Relaxed surfaces of SmNi4Sn (Cmmm)

Miller indices refer to the conventional cell with roughly a = 5.0 Å, b = 8.8 Å, c = 4.1 Å. A slab's termination, or an adsorbate's site, needn't be the most stable one. Unless it was free, the lattice is the bulk crystal's, which may come from another functional.

A (010) slab (8 Ni, 2 Sm and 2 Sn atoms), relaxed in RPBE with the first 6 atoms held:
12
Lattice="4.1672 0 0 0 5.1573 0 0 0 22.8314" pbc="T T F"
Sn 2.084 2.579 6.391
Sm 0 0 6.705
Ni 0 2.579 8.147
Ni 2.084 1.289 8.74
Ni 2.084 3.868 8.74
Ni 0 0 9.332
Sn 2.084 0 11.01
Sm 0 2.579 10.993
Ni 0 0 12.861
Ni 2.084 1.371 13.131
Ni 2.084 3.787 13.131
Ni 0 2.579 13.614

A (010) slab (8 Ni, 2 Sm and 2 Sn atoms), relaxed in RPBE with the first 6 atoms held:
12
Lattice="4.1672 0 0 0 5.1573 0 0 0 22.8314" pbc="T T F"
Ni 0 2.579 6.716
Ni 2.084 1.37 7.207
Ni 2.084 3.787 7.207
Ni 0 0 7.475
Sn 2.084 0 9.332
Sm 0 2.579 9.332
Ni 0 0 10.94
Ni 2.084 1.288 11.616
Ni 2.084 3.869 11.616
Ni 0 2.579 12.238
Sm 0 0 13.606
Sn 2.084 2.579 13.968

A (010) slab with C added as an adsorbate (1 C, 16 Ni, 4 Sm and 4 Sn atoms), relaxed in RPBE with the first 12 atoms held:
25
Lattice="4.1672 5.1573 0 -4.1672 5.1573 0 0 0 22.8314" pbc="T T F"
Sn -2.084 2.579 6.391
Sn 2.084 2.579 6.391
Sm 0 0 6.705
Sm 0 5.157 6.705
Ni 0 2.579 8.147
Ni 0 7.736 8.147
Ni -2.084 3.868 8.74
Ni 2.084 3.868 8.74
Ni -2.084 6.447 8.74
Ni 2.084 6.447 8.74
Ni 0 0 9.332
Ni 0 5.157 9.332
Sm 0 7.714 10.903
Sn -2.075 5.172 11.003
Sn 2.075 5.172 11.003
Sm 0 2.598 11.071
Ni 0 5.278 12.797
Ni 0 10.018 12.811
Ni -2.085 3.77 13.105
Ni 2.085 3.77 13.105
Ni -2.293 6.486 13.245
Ni 2.293 6.486 13.245
C 0 1.328 13.57
Ni 0 7.649 13.572
Ni 0 3.031 13.951

A (010) slab with C added as an adsorbate (1 C, 16 Ni, 4 Sm and 4 Sn atoms), relaxed in RPBE with the first 12 atoms held:
25
Lattice="4.1672 5.1573 0 -4.1672 5.1573 0 0 0 22.8314" pbc="T T F"
Sn -2.084 2.579 6.391
Sn 2.084 2.579 6.391
Sm 0 0 6.705
Sm 0 5.157 6.705
Ni 0 2.579 8.147
Ni 0 7.736 8.147
Ni -2.084 3.868 8.74
Ni 2.084 3.868 8.74
Ni -2.084 6.447 8.74
Ni 2.084 6.447 8.74
Ni 0 0 9.332
Ni 0 5.157 9.332
Sm -0.006 2.579 11.045
Sn -2.084 5.127 10.972
Sn 2.084 5.187 10.972
Sm 0.006 7.736 11.045
Ni 0 0 12.753
Ni 0 5.157 12.753
Ni -2.084 3.741 13.157
Ni 2.084 6.573 13.157
Ni 2.084 4.09 13.253
Ni -2.084 6.225 13.253
Ni 0.189 2.579 13.84
Ni -0.189 7.736 13.84
C 2.084 2.579 14.165

A (010) slab (16 Ni, 4 Sm and 4 Sn atoms), relaxed in RPBE with the first 12 atoms held:
24
Lattice="4.1672 5.1573 0 -4.1672 5.1573 0 0 0 22.8314" pbc="T T F"
Sn -2.084 2.579 6.391
Sn 2.084 2.579 6.391
Sm 0 0 6.705
Sm 0 5.157 6.705
Ni 0 2.579 8.147
Ni 0 7.736 8.147
Ni -2.084 3.868 8.74
Ni 2.084 3.868 8.74
Ni -2.084 6.447 8.74
Ni 2.084 6.447 8.74
Ni 0 0 9.332
Ni 0 5.157 9.332
Sm 0 2.577 10.99
Sn -2.083 5.156 11.014
Sn 2.083 5.156 11.014
Sm 0 7.735 10.99
Ni 0 5.155 12.859
Ni 0 10.312 12.859
Ni -2.084 3.784 13.131
Ni 2.084 3.784 13.131
Ni -2.084 6.526 13.132
Ni 2.084 6.526 13.132
Ni 0 2.576 13.61
Ni 0 7.733 13.61

A (010) slab with O added as an adsorbate (16 Ni, 1 O, 4 Sm and 4 Sn atoms), relaxed in RPBE with the first 12 atoms held:
25
Lattice="4.1672 5.1573 0 -4.1672 5.1573 0 0 0 22.8314" pbc="T T F"
Ni 0 2.579 6.716
Ni 0 7.736 6.716
Ni -2.084 3.787 7.207
Ni 2.084 3.787 7.207
Ni -2.084 6.527 7.207
Ni 2.084 6.527 7.207
Ni 0 0 7.475
Ni 0 5.157 7.475
Sm 0 2.579 9.332
Sn -2.084 5.157 9.332
Sn 2.084 5.157 9.332
Sm 0 7.736 9.332
Ni -4.155 5.158 11
Ni -0.012 5.157 11
Ni 2.084 3.835 11.504
Ni 2.083 6.412 11.58
Ni -2.083 6.494 11.573
Ni -2.084 3.874 11.653
Ni 0.023 2.577 12.274
Ni -0.023 7.735 12.275
Sm -3.939 5.207 13.794
Sm -0.227 5.208 13.794
Sn 2.084 7.563 13.896
Sn 2.084 2.829 13.968
O -2.083 5.95 14.8

A (010) slab with O added as an adsorbate (16 Ni, 1 O, 4 Sm and 4 Sn atoms), relaxed in RPBE with the first 12 atoms held:
25
Lattice="4.1672 5.1573 0 -4.1672 5.1573 0 0 0 22.8314" pbc="T T F"
Ni 0 2.579 6.716
Ni 0 7.736 6.716
Ni -2.084 3.787 7.207
Ni 2.084 3.787 7.207
Ni -2.084 6.527 7.207
Ni 2.084 6.527 7.207
Ni 0 0 7.475
Ni 0 5.157 7.475
Sm 0 2.579 9.332
Sn -2.084 5.157 9.332
Sn 2.084 5.157 9.332
Sm 0 7.736 9.332
Ni 0.01 5.157 11.004
Ni 4.157 5.157 11.004
Ni -2.084 3.878 11.533
Ni -2.084 6.436 11.533
Ni 2.084 3.849 11.635
Ni 2.084 6.465 11.635
Ni 0 2.579 12.311
Ni 0 7.736 12.311
Sm 0.241 5.157 13.849
Sm 3.926 5.157 13.849
Sn -2.084 2.825 13.889
Sn -2.084 7.489 13.889
O 2.084 5.157 14.961
